Relaxed structures: amorphous Al64Hf26Y10 oxide

A learned potential made each cell by melting and quenching, and DFT then relaxed it at 0 K.

A cell of the glass, with its volume free (Al25Hf10O62Y3), relaxed in r2SCAN+rVV10:
100
Lattice="10.5364 0 0 0 10.5364 0 0 0 10.5364" pbc="T T T"
O 8.765 1.421 0.138
Al 7.311 2.692 0.115
O 10.433 8.414 0.119
Al 4.518 2.321 0.157
O 6.05 1.455 0.282
O 5.792 4.017 0.539
O 8.497 3.981 0.508
Al 8.857 7.717 0.636
O 2.198 9.639 0.723
Y 6.853 10.064 1.052
O 1.037 1.592 1.213
O 2.463 7.135 1.331
Al 1.147 8.344 1.384
O 4.853 9.136 1.428
Al 9.824 1.43 1.616
Hf 10.105 4.651 1.598
Al 2.961 5.481 1.578
O 3.776 2.52 1.706
O 9.763 6.624 1.819
O 1.67 4.367 2.042
O 7.687 8.147 1.979
Al 2.154 2.636 2.213
O 9.213 10.493 2.23
Al 5.931 4.383 2.34
O 9.679 2.877 2.585
O 4.424 5.426 2.652
O 7.236 5.385 3.013
O 6.566 2.937 3.09
O 0.684 8.359 3.098
O 6.591 10.431 3.212
Al 7.291 7.095 3.295
O 10.398 5.151 3.634
Al 10.219 6.941 3.559
Y 4.481 9.562 3.634
Al 6.389 1.482 4.01
O 1.971 2.694 3.967
Hf 8.583 9.976 4.022
Al 4.236 6.367 4.231
O 5.82 7.623 4.186
O 3.181 7.769 4.222
O 8.702 7.59 4.322
O 2.464 10.355 4.308
Al 1.245 4.303 4.437
O 4.754 1.171 4.525
Y 8.559 3.553 4.473
O 8.066 1.369 4.711
O 2.689 5.259 4.9
Hf 1.57 8.71 5.009
O 10.266 9.977 5.092
Hf 2.97 1.478 5.339
O 0.451 7.016 5.274
O 5.109 5.621 5.634
O 7.418 9.529 5.65
O 0.129 3.748 5.674
O 8.413 5.181 5.929
Al 6.147 8.326 5.91
O 4.638 9.2 6.038
O 6.585 3.49 6.246
Al 3.672 4.826 6.297
O 3.608 3.121 6.415
Al 6.708 5.264 6.446
Hf 9.402 6.828 6.435
O 1.05 1.449 6.56
Al 0.072 0.028 6.714
O 7.136 7.077 6.673
O 1.043 9.133 7.098
O 3.463 0.826 7.237
Al 0.549 3.021 7.166
Al 7.441 10.383 7.163
O 6.12 0.952 7.434
O 9.047 0.384 7.613
Al 4.733 10.16 7.569
Al 6.263 2.651 7.715
O 10.368 5.58 7.847
O 3.615 5.548 7.912
O 6.375 9.138 7.874
O 9.309 8.086 8.008
Al 3.25 2.37 8.119
O 1.89 3.577 8.168
O 6.751 5.345 8.32
O 9.945 2.82 8.477
O 4.82 3.079 8.804
Hf 7.186 7.535 8.808
O 7.504 2.978 8.916
Hf 1.67 5.522 8.945
Al 0.404 8.651 8.855
Al 9.572 1.222 9.106
Hf 8.935 4.596 9.131
O 1.819 7.512 9.143
O 4.12 9.616 9.119
O 0.479 0.149 9.293
Hf 4.986 5.158 9.418
O 3.059 1.652 9.809
O 5.343 7.093 9.845
O 8.433 6.396 9.999
O 7.846 8.879 10.115
O 0.266 4.854 10.256
Al 1.799 0.595 10.432
O 3.211 5.073 10.417
Hf 3.753 8.39 10.504

A cell of the glass, with its volume free (Al24Hf10O62Y4), relaxed in r2SCAN+rVV10:
100
Lattice="10.6078 0 0 0 10.6078 0 0 0 10.6078" pbc="T T T"
Hf 9.984 3.036 0.187
Al 1.959 1.149 0.372
O 8.668 1.443 0.49
O 4.877 1.845 0.583
O 9.993 6.725 0.568
Al 5.975 0.525 0.915
Y 3.208 8.499 1.14
O 0.72 4.233 1.17
O 4.79 6.984 1.26
Al 6.55 7.192 1.274
O 1.807 10.339 1.346
O 2.503 2.439 1.528
O 6.377 3.767 1.458
O 4.902 9.937 1.585
Hf 4.291 3.429 1.764
O 10.587 1.816 1.992
O 9.047 4.036 2.096
O 1.537 6.589 2.152
O 6.979 0.824 2.342
Al 8.835 1.111 2.29
Hf 10.092 5.853 2.274
O 7.581 6.12 2.504
Al 1.155 2.998 2.611
Al 7.449 4.373 2.682
Al 0.862 0.243 2.788
O 6.712 8.317 2.803
O 9.699 10.241 2.801
Al 5.36 9.343 3.174
O 3.407 4.54 3.36
O 4.782 2.519 3.51
Al 2.148 5.743 3.543
O 3.854 8.482 3.476
O 0.729 4.486 3.662
O 9.511 7.253 3.703
O 1.202 9.436 3.83
O 1.477 1.601 3.93
Al 7.658 7.318 3.933
O 8.545 1.746 3.958
Hf 6.465 1.654 4.168
O 6.841 3.888 4.243
Hf 9.83 9.17 4.511
O 5.551 10.389 4.625
Al 3.839 3.437 4.859
O 2.044 6.684 5.016
Hf 2.645 8.616 4.986
O 7.994 8.653 5.212
O 6.767 6.538 5.337
Al 0.493 3.998 5.371
Al 2.215 1.559 5.634
O 2.148 3.441 5.59
Al 8.949 1.625 5.703
O 4.046 1.828 5.748
Al 6.415 4.846 5.673
O 9.823 0.121 5.935
O 2.677 10.447 5.92
O 4.661 4.619 5.967
O 7.171 1.535 6.064
O 9.876 3.022 6.082
O 10.458 5.436 6.111
O 0.423 8.631 6.109
Hf 4.734 10.523 6.514
Al 7.212 7.847 6.611
O 3.95 8.529 6.655
O 7.225 4.038 6.966
Hf 0.845 6.877 6.951
O 1.275 1.426 7.237
Al 3.842 5.094 7.497
O 6.396 9.161 7.535
O 2.529 6.232 7.624
Hf 0.472 10.17 7.566
Al 6.906 2.386 7.676
O 8.183 6.907 7.698
Y 9.193 4.605 7.786
O 5.36 1.319 7.917
O 3.133 3.592 8.207
O 1.696 8.731 8.242
O 8.486 1.861 8.306
Al 3.417 7.85 8.389
O 4.791 6.248 8.457
Al 1.586 2.475 8.626
O 10.536 6.433 8.635
O 9.52 9.891 8.917
O 0.492 3.838 9.033
O 6.298 3.282 9.19
Hf 4.459 2.508 9.31
Al 6.072 9.197 9.317
O 4.356 9.012 9.438
Al 8.442 0.623 9.531
O 2.852 1.332 9.476
Y 8.954 7.726 9.54
O 6.745 0.137 9.954
O 0.55 1.557 9.954
O 8.66 4.294 9.972
O 2.965 7.009 10.081
Y 1.286 5.691 10.196
Al 4.658 6.106 10.265
Al 6.983 4.279 10.435
O 6.49 5.911 10.515
O 7.081 8.314 10.529
O 4.039 4.416 10.605

A cell of the glass, with its volume free (Al24Hf9O60Y4), relaxed in r2SCAN+rVV10:
97
Lattice="10.3989 0 0 0 10.3989 0 0 0 10.3989" pbc="T T T"
O 2.236 7.552 0.015
O 3.144 4.25 0.241
O 5.363 3.026 0.293
O 5.187 6.311 0.41
Hf 7.204 0.005 0.483
O 6.111 8.709 0.501
Al 2.389 9.08 0.834
Al 4.807 4.636 0.931
O 7.843 2.052 0.96
Al 9.513 2.628 1.007
Y 1.611 5.702 1.073
Al 10.013 10.247 1.252
Al 8.365 5.415 1.563
Al 5.953 7.355 1.62
O 5.79 0.826 1.731
O 0.204 1.453 1.684
O 3.168 1.722 1.805
Al 6.392 2.562 1.787
O 6.675 4.418 1.82
O 0.894 9.201 1.797
O 9.409 4.003 2.045
O 3.762 9.235 1.953
O 7.584 6.943 2.058
O 8.471 10.064 2.12
O 10.147 6.233 2.253
Al 4.236 0.491 2.393
O 4.42 4.685 2.75
O 2.601 6.963 2.937
O 1.672 4.382 2.992
O 5.418 7.199 3.296
Y 1.617 2.059 3.474
Al 10.311 4.762 3.497
O 6.218 2.631 3.581
Al 6.049 4.447 3.602
Al 3.02 5.357 3.566
Y 0.346 7.896 3.609
Al 7.915 9.879 3.77
Al 7.357 7.056 3.897
Hf 3.83 8.441 3.862
O 3.709 0.213 4.058
O 7.589 5.278 4.101
O 8.657 8.317 4.093
O 6.273 9.446 4.187
O 10.307 3.193 4.37
O 8.129 0.947 4.697
O 0.021 6.021 4.811
O 0.625 0.577 5.108
O 3.219 2.665 5.077
O 2.072 8.42 5.105
Al 6.763 2.014 5.15
O 3.21 5.566 5.275
O 5.527 4.355 5.384
Al 3.82 1.097 5.603
O 6.939 7.092 5.705
Hf 9.622 1.963 5.758
O 4.56 8.356 5.768
Al 6.293 8.715 5.816
O 7.84 3.135 6.039
Al 3.895 4.046 5.96
O 5.502 1.267 6.198
Hf 7.263 5.122 6.327
Al 10.272 6.679 6.41
O 10.15 8.496 6.449
Al 1.257 9.726 6.365
Hf 3.181 7.146 6.644
O 2.858 0.176 6.703
O 7.081 9.686 7.043
O 0.361 2.976 7.174
O 9.034 5.798 7.3
O 1.378 6.237 7.283
O 8.969 1.118 7.566
O 3.314 4.029 7.572
Al 5.771 0.381 7.87
O 4.468 6.536 7.925
O 2.281 8.475 7.937
O 0.617 0.008 8.003
Hf 9.036 9.472 8.031
O 6.592 4.753 8.094
Hf 1.534 4.154 8.273
O 4.862 9.256 8.424
Al 3.192 10.072 8.414
Al 0.098 1.677 8.509
O 4.284 1.256 8.601
O 7.543 7.698 8.691
Al 1.284 7.275 8.924
Al 8.81 6.45 8.977
O 10.01 7.786 8.993
Hf 5.636 7.525 9.136
O 6.823 0.931 9.166
Y 7.414 3.161 9.238
O 1.653 2.388 9.291
O 0.773 5.544 9.533
O 9.588 2.738 9.655
O 9.145 10.107 10.084
O 2.692 10.381 10.11
Hf 3.414 2.132 10.196
O 8.338 5.313 10.198
